Relaxed surfaces of HfTi3N4 (Cmmm)

Miller indices refer to the conventional cell with roughly a = 6.1 Å, b = 8.6 Å, c = 3.1 Å. A slab's termination, or an adsorbate's site, needn't be the most stable one. Unless it was free, the lattice is the bulk crystal's, which may come from another functional.

A (010) slab (2 Hf, 8 N and 6 Ti atoms), relaxed in r2SCAN with the first 8 atoms held:
16
Lattice="3.0602 0 0 0 6.0981 0 0 0 21.505" pbc="T T F"
N 0 0 6.24
N 0 3.049 6.25
Ti 1.53 1.57 6.398
Ti 1.53 4.528 6.398
Hf 0 0 8.44
N 1.53 1.568 8.44
Ti 0 3.049 8.44
N 1.53 4.53 8.44
N 0 0 10.621
Ti 1.53 1.498 10.574
N 0 3.049 10.626
Ti 1.53 4.6 10.574
Ti 0 0 12.597
Hf 0 3.049 12.695
N 1.53 1.484 12.803
N 1.53 4.614 12.803

A (010) slab (2 Hf, 8 N and 6 Ti atoms), relaxed in r2SCAN with the first 8 atoms held:
16
Lattice="3.0602 0 0 0 6.0981 0 0 0 21.505" pbc="T T F"
N 1.53 1.484 6.199
N 1.53 4.614 6.199
Hf 0 3.049 6.331
Ti 0 0 6.405
N 0 0 8.376
Ti 1.53 1.525 8.408
N 0 3.049 8.44
Ti 1.53 4.574 8.408
Hf 0 0 10.537
N 1.53 1.57 10.587
Ti 0 3.049 10.572
N 1.53 4.528 10.587
Ti 1.53 1.568 12.612
Ti 1.53 4.53 12.612
N 0 0 12.756
N 0 3.049 12.76

A (010) slab with H added as an adsorbate (1 H, 4 Hf, 16 N and 12 Ti atoms), relaxed in r2SCAN with the first 16 atoms held:
33
Lattice="-6.1204 0 0 -3.0602 -6.0981 0 0 0 21.505" pbc="T T F"
N -3.06 0 6.24
N 0 0 6.24
N -6.12 -3.049 6.25
N -3.06 -3.049 6.25
Ti -7.651 -4.528 6.398
Ti -4.59 -4.528 6.398
Ti -4.59 -1.57 6.398
Ti -1.53 -1.57 6.398
N -7.651 -4.53 8.44
N -4.59 -4.53 8.44
Ti -6.12 -3.049 8.44
Ti -3.06 -3.049 8.44
N -4.59 -1.568 8.44
N -1.53 -1.568 8.44
Hf -3.06 0 8.44
Hf 0 0 8.44
N -6.12 -6.078 10.632
Ti -7.703 -4.536 10.576
Ti -4.538 -4.536 10.576
N -3.06 -3.05 10.617
N -6.12 -3.049 10.631
Ti -4.539 -1.563 10.576
Ti -1.582 -1.563 10.576
N -6.12 -0.021 10.632
Ti -3.06 -6.087 12.581
Ti -3.06 -0.013 12.582
Hf -6.12 -3.05 12.705
N -7.65 -4.619 12.757
N -4.591 -4.619 12.757
N -4.591 -1.481 12.757
N -1.529 -1.481 12.757
Hf -3.06 -3.05 12.991
H -3.06 -3.051 14.875

A (010) slab with H added as an adsorbate (1 H, 4 Hf, 16 N and 12 Ti atoms), relaxed in r2SCAN with the first 16 atoms held:
33
Lattice="-6.1204 0 0 -3.0602 -6.0981 0 0 0 21.505" pbc="T T F"
N -3.06 0 6.24
N 0 0 6.24
N -6.12 -3.049 6.25
N -3.06 -3.049 6.25
Ti -7.651 -4.528 6.398
Ti -4.59 -4.528 6.398
Ti -4.59 -1.57 6.398
Ti -1.53 -1.57 6.398
N -7.651 -4.53 8.44
N -4.59 -4.53 8.44
Ti -6.12 -3.049 8.44
Ti -3.06 -3.049 8.44
N -4.59 -1.568 8.44
N -1.53 -1.568 8.44
Hf -3.06 0 8.44
Hf 0 0 8.44
Ti -7.651 -4.53 10.55
Ti -1.53 -1.569 10.55
Ti -4.59 -4.549 10.603
Ti -4.59 -1.549 10.603
N -3.06 0 10.619
N 0 0 10.619
N -6.12 -3.049 10.68
N -3.061 -3.049 10.68
N -7.651 -4.678 12.632
N -1.53 -1.42 12.632
Ti -3.06 0 12.568
Ti 0 0 12.568
N -4.59 -4.605 12.832
N -4.59 -1.493 12.832
Hf -6.162 -3.049 12.859
Hf -3.019 -3.049 12.859
H -1.53 -3.049 14.414
